Relaxed structures: I4/mmm In(001) on Fm-3m NbN(100)

8 cells of In(001) on 9 of NbN(100), with [1-10] along [011]; the film is strained by −0.1% and −0.1% in the plane and +0.6% along its normal. The learned potential PET-MAD placed the film on the substrate, for up to three pairs of terminations. DFT then relaxed up to 6 Å on each side of the interface, with the rest of the substrate held and the rest of the film rigid, and the same atoms of each slab alone.

The interface (40 In, 54 N and 54 Nb atoms), relaxed in r2SCAN+rVV10:
148
Lattice="9.3429 0 0 0 9.3429 0 0 0 38.4" pbc="T T F"
N 0.008 0.002 7.569
N 3.122 0.002 7.569
N 6.237 0.002 7.569
N 0.008 3.116 7.569
N 3.122 3.116 7.569
N 6.237 3.116 7.569
N 0.008 6.23 7.569
N 3.122 6.23 7.569
N 6.237 6.23 7.569
Nb 1.563 1.558 7.844
Nb 4.677 1.558 7.844
Nb 7.792 1.558 7.844
Nb 1.563 4.672 7.844
Nb 4.677 4.672 7.844
Nb 7.792 4.672 7.844
Nb 1.563 7.786 7.844
Nb 4.677 7.786 7.844
Nb 7.792 7.786 7.844
Nb 0.001 0.001 9.767
Nb 3.115 0.001 9.767
Nb 6.229 0.001 9.767
Nb 0.001 3.116 9.767
Nb 3.115 3.116 9.767
Nb 6.229 3.116 9.767
Nb 0.001 6.23 9.767
Nb 3.115 6.23 9.767
Nb 6.229 6.23 9.767
N 1.558 1.559 9.954
N 4.673 1.559 9.954
N 7.787 1.559 9.954
N 1.558 4.673 9.954
N 4.673 4.673 9.954
N 7.787 4.673 9.954
N 1.558 7.788 9.954
N 4.673 7.788 9.954
N 7.787 7.788 9.954
N 0 0 12.12
N 3.114 0 12.12
N 6.229 0 12.12
Nb 1.557 1.557 12.12
Nb 4.671 1.557 12.12
Nb 7.786 1.557 12.12
N 0 3.114 12.12
N 3.114 3.114 12.12
N 6.229 3.114 12.12
Nb 1.557 4.671 12.12
Nb 4.671 4.671 12.12
Nb 7.786 4.671 12.12
N 0 6.229 12.12
N 3.114 6.229 12.12
N 6.229 6.229 12.12
Nb 1.557 7.786 12.12
Nb 4.671 7.786 12.12
Nb 7.786 7.786 12.12
Nb 9.333 0.212 14.27
N 4.625 1.395 14.278
N 1.75 1.554 14.285
N 7.632 1.636 14.287
Nb 0.019 2.934 14.264
Nb 3.293 3.146 14.264
Nb 6.015 3.125 14.315
N 7.763 4.484 14.28
N 1.553 4.67 14.261
N 4.681 4.864 14.337
Nb 6.408 6.241 14.264
Nb 9.159 6.208 14.304
Nb 3.078 6.401 14.283
N 1.35 7.8 14.257
Nb 3.094 9.145 14.289
Nb 6.27 9.298 14.295
N 4.79 7.736 14.354
N 7.874 7.904 14.357
Nb 1.726 7.806 16.432
N 6.099 0.037 16.502
N 3.15 0.151 16.463
Nb 7.814 1.418 16.489
Nb 1.527 1.608 16.502
Nb 4.682 1.724 16.459
N 9.275 3.031 16.458
N 6.393 3.135 16.486
N 3.008 3.182 16.453
Nb 1.408 4.69 16.507
Nb 7.932 4.725 16.484
N 3.129 6.11 16.476
N 6.247 6.268 16.486
N 0.018 6.422 16.505
N 0.146 9.332 16.461
Nb 4.702 4.59 16.575
Nb 4.579 7.814 16.601
Nb 7.807 7.964 16.605
Nb 6.172 0.055 18.635
N 1.552 1.592 18.577
N 7.834 1.61 18.644
Nb 6.16 3.065 18.593
Nb 3.295 3.205 18.624
Nb 0.006 3.324 18.619
Nb 0.09 6.229 18.611
Nb 6.294 6.24 18.634
Nb 3.054 6.26 18.608
N 1.546 7.88 18.635
Nb 3.204 9.218 18.61
Nb 9.177 9.305 18.627
N 4.605 1.551 18.676
N 1.633 4.652 18.715
N 7.758 4.715 18.705
N 4.739 4.774 18.773
N 4.723 7.717 18.795
N 7.75 7.763 18.799
In 1.735 1.626 21.083
In 6.452 1.623 21.494
In 4.046 3.841 21.54
In 1.771 6.316 21.518
In 4.046 8.732 21.54
In 8.859 3.901 21.564
In 6.411 6.247 21.634
In 8.862 8.716 21.586
In 8.813 1.636 23.836
In 1.772 3.94 23.834
In 6.447 3.945 23.799
In 4.088 6.298 23.785
In 8.778 6.307 23.785
In 6.452 8.63 23.776
In 1.778 8.669 23.842
In 4.091 1.622 23.862
In 1.763 1.67 26.172
In 6.434 1.67 26.172
In 4.099 4.006 26.172
In 8.77 4.006 26.172
In 1.763 6.342 26.172
In 6.434 6.342 26.172
In 4.099 8.677 26.172
In 8.77 8.677 26.172
In 4.098 1.664 28.518
In 8.77 1.664 28.518
In 1.763 4 28.518
In 6.434 4 28.518
In 4.098 6.336 28.518
In 8.77 6.336 28.518
In 1.763 8.671 28.518
In 6.434 8.671 28.518
In 1.763 1.668 30.882
In 6.434 1.668 30.882
In 4.098 4.004 30.882
In 8.77 4.004 30.882
In 1.763 6.34 30.882
In 6.434 6.34 30.882
In 4.098 8.675 30.882
In 8.77 8.675 30.882

The slab of Fm-3m NbN(100) alone (54 N and 54 Nb atoms), relaxed in r2SCAN+rVV10:
108
Lattice="9.3429 0 0 0 9.3429 0 0 0 25.6" pbc="T T F"
N 0.008 0.002 7.15
N 3.122 0.002 7.15
N 6.237 0.002 7.15
N 0.008 3.116 7.15
N 3.122 3.116 7.15
N 6.237 3.116 7.15
N 0.008 6.23 7.15
N 3.122 6.23 7.15
N 6.237 6.23 7.15
Nb 1.563 1.558 7.425
Nb 4.677 1.558 7.425
Nb 7.792 1.558 7.425
Nb 1.563 4.672 7.425
Nb 4.677 4.672 7.425
Nb 7.792 4.672 7.425
Nb 1.563 7.786 7.425
Nb 4.677 7.786 7.425
Nb 7.792 7.786 7.425
Nb 0.001 0.001 9.348
Nb 3.115 0.001 9.348
Nb 6.229 0.001 9.348
Nb 0.001 3.116 9.348
Nb 3.115 3.116 9.348
Nb 6.229 3.116 9.348
Nb 0.001 6.23 9.348
Nb 3.115 6.23 9.348
Nb 6.229 6.23 9.348
N 1.558 1.559 9.535
N 4.673 1.559 9.535
N 7.787 1.559 9.535
N 1.558 4.673 9.535
N 4.673 4.673 9.535
N 7.787 4.673 9.535
N 1.558 7.788 9.535
N 4.673 7.788 9.535
N 7.787 7.788 9.535
N 0 0 11.701
N 3.114 0 11.701
N 6.229 0 11.701
Nb 1.557 1.557 11.701
Nb 4.671 1.557 11.701
Nb 7.786 1.557 11.701
N 0 3.114 11.701
N 3.114 3.114 11.701
N 6.229 3.114 11.701
Nb 1.557 4.671 11.701
Nb 4.671 4.671 11.701
Nb 7.786 4.671 11.701
N 0 6.229 11.701
N 3.114 6.229 11.701
N 6.229 6.229 11.701
Nb 1.557 7.786 11.701
Nb 4.671 7.786 11.701
Nb 7.786 7.786 11.701
Nb 6.1 0.011 13.827
Nb 3.301 0.104 13.818
Nb 3.157 2.986 13.791
Nb 9.211 3.126 13.826
Nb 6.424 3.208 13.818
Nb 6.267 6.109 13.791
Nb 2.978 6.241 13.828
Nb 0.197 6.321 13.819
Nb 0.037 9.228 13.79
N 1.525 1.542 13.945
N 4.643 4.654 13.941
N 7.76 7.768 13.943
N 7.788 1.458 13.96
N 4.822 1.697 14.021
N 1.562 4.567 13.954
N 7.93 4.816 14.018
N 4.67 7.69 13.951
N 1.7 7.932 14.016
N 6.347 0.122 16.078
N 3.094 3.069 16.072
N 6.216 3.108 16.071
N 0.119 3.234 16.077
N 6.208 6.181 16.071
N 9.328 6.224 16.068
N 3.234 6.349 16.073
N 3.103 9.335 16.069
N 9.323 9.296 16.074
Nb 1.502 1.542 16.2
Nb 4.691 1.535 16.232
Nb 7.915 1.643 16.197
Nb 4.615 4.656 16.198
Nb 7.804 4.651 16.231
Nb 1.685 4.759 16.19
Nb 1.575 7.763 16.227
Nb 7.725 7.771 16.198
Nb 4.803 7.87 16.187
Nb 3.171 0.017 18.166
Nb 0.008 3.061 18.167
Nb 3.183 3.089 18.175
Nb 6.284 3.126 18.168
Nb 0.059 6.238 18.165
Nb 3.125 6.178 18.162
Nb 6.301 6.203 18.173
Nb 0.069 9.318 18.176
Nb 6.241 9.297 18.166
N 7.804 1.519 18.476
N 1.603 1.556 18.51
N 4.745 1.552 18.535
N 1.577 4.633 18.466
N 4.717 4.67 18.505
N 7.859 4.665 18.532
N 1.631 7.781 18.527
N 4.692 7.75 18.462
N 7.833 7.783 18.505

The strained slab of I4/mmm In(001) alone (40 In atoms), relaxed in r2SCAN+rVV10:
40
Lattice="9.3429 0 0 0 9.3429 0 0 0 23.04" pbc="T T F"
In 1.808 1.653 6.744
In 6.479 1.653 6.744
In 4.144 3.988 6.744
In 8.815 3.988 6.744
In 1.808 6.324 6.744
In 6.479 6.324 6.744
In 4.144 8.66 6.744
In 8.815 8.66 6.744
In 4.144 1.651 9.142
In 8.815 1.651 9.142
In 1.808 3.987 9.142
In 6.479 3.987 9.142
In 4.144 6.323 9.142
In 8.815 6.323 9.142
In 1.808 8.659 9.142
In 6.479 8.659 9.142
In 1.81 1.651 11.52
In 6.481 1.651 11.52
In 4.145 3.987 11.52
In 8.817 3.987 11.52
In 1.81 6.322 11.52
In 6.481 6.322 11.52
In 4.145 8.658 11.52
In 8.817 8.658 11.52
In 4.145 1.645 13.866
In 8.816 1.645 13.866
In 1.809 3.981 13.866
In 6.481 3.981 13.866
In 4.145 6.316 13.866
In 8.816 6.316 13.866
In 1.809 8.652 13.866
In 6.481 8.652 13.866
In 1.809 1.649 16.231
In 6.481 1.649 16.231
In 4.145 3.985 16.231
In 8.816 3.985 16.231
In 1.809 6.32 16.231
In 6.481 6.32 16.231
In 4.145 8.656 16.231
In 8.816 8.656 16.231
